Relaxed crystal structures

KBa4O4 (I4/m), relaxed in r2SCAN:
{"group": "I4/m", "cell": {"a": 8.932, "c": 5.537}, "sites": [["K", "2a", 0, 0, 0], ["Ba", "8h", 0.1773, 0.3777, 0], ["O", "8h", 0.1086, 0.6793, 0]]}

KBa4O4 (I4/m), no spin, relaxed in r2SCAN:
{"group": "I4/m", "cell": {"a": 8.983, "c": 5.512}, "sites": [["K", "2a", 0, 0, 0], ["Ba", "8h", 0.1746, 0.3754, 0], ["O", "8h", 0.1108, 0.6762, 0]]}

Ba4CaO4 (I4/m), relaxed in r2SCAN:
{"group": "I4/m", "cell": {"a": 8.593, "c": 5.535}, "sites": [["Ca", "2a", 0, 0, 0], ["Ba", "8h", 0.1878, 0.3853, 0], ["O", "8h", 0.0905, 0.731, 0]]}

NaBa4O4 (I4/m), relaxed in r2SCAN:
{"group": "I4/m", "cell": {"a": 8.789, "c": 5.522}, "sites": [["Na", "2a", 0, 0, 0], ["Ba", "8h", 0.182, 0.3779, 0], ["O", "8h", 0.1032, 0.6888, 0]]}

CsBa4O4 (I4/m), relaxed in r2SCAN:
{"group": "I4/m", "cell": {"a": 9.139, "c": 5.499}, "sites": [["Cs", "2a", 0, 0, 0], ["Ba", "8h", 0.1719, 0.3774, 0], ["O", "8h", 0.1163, 0.6643, 0]]}

RbBa4O4 (I4/m), relaxed in r2SCAN:
{"group": "I4/m", "cell": {"a": 9.017, "c": 5.539}, "sites": [["Rb", "2a", 0, 0, 0], ["Ba", "8h", 0.1745, 0.3772, 0], ["O", "8h", 0.1119, 0.6727, 0]]}

RbBa4O4 (I4/mmm), relaxed in r2SCAN:
{"group": "I4/mmm", "cell": {"a": 3.912, "c": 30.667}, "sites": [["Rb", "2a", 0, 0, 0], ["O", "4e", 0, 0, 0.1193], ["Ba", "4e", 0, 0, 0.2043], ["O", "4e", 0, 0, 0.299], ["Ba", "4e", 0, 0, 0.3849]]}

RbBa4O4 (P4/nmm), relaxed in r2SCAN:
{"group": "P4/nmm", "origin": 2, "cell": {"a": 3.928, "c": 30.994}, "sites": [["Rb", "2c", 0.25, 0.25, 0.0691], ["O", "2c", 0.25, 0.25, 0.1922], ["Ba", "2c", 0.25, 0.25, 0.2764], ["O", "2c", 0.25, 0.25, 0.3674], ["Ba", "2c", 0.25, 0.25, 0.4553], ["O", "2c", 0.25, 0.25, 0.5456], ["Ba", "2c", 0.25, 0.25, 0.6339], ["O", "2c", 0.25, 0.25, 0.7261], ["Ba", "2c", 0.25, 0.25, 0.8116]]}
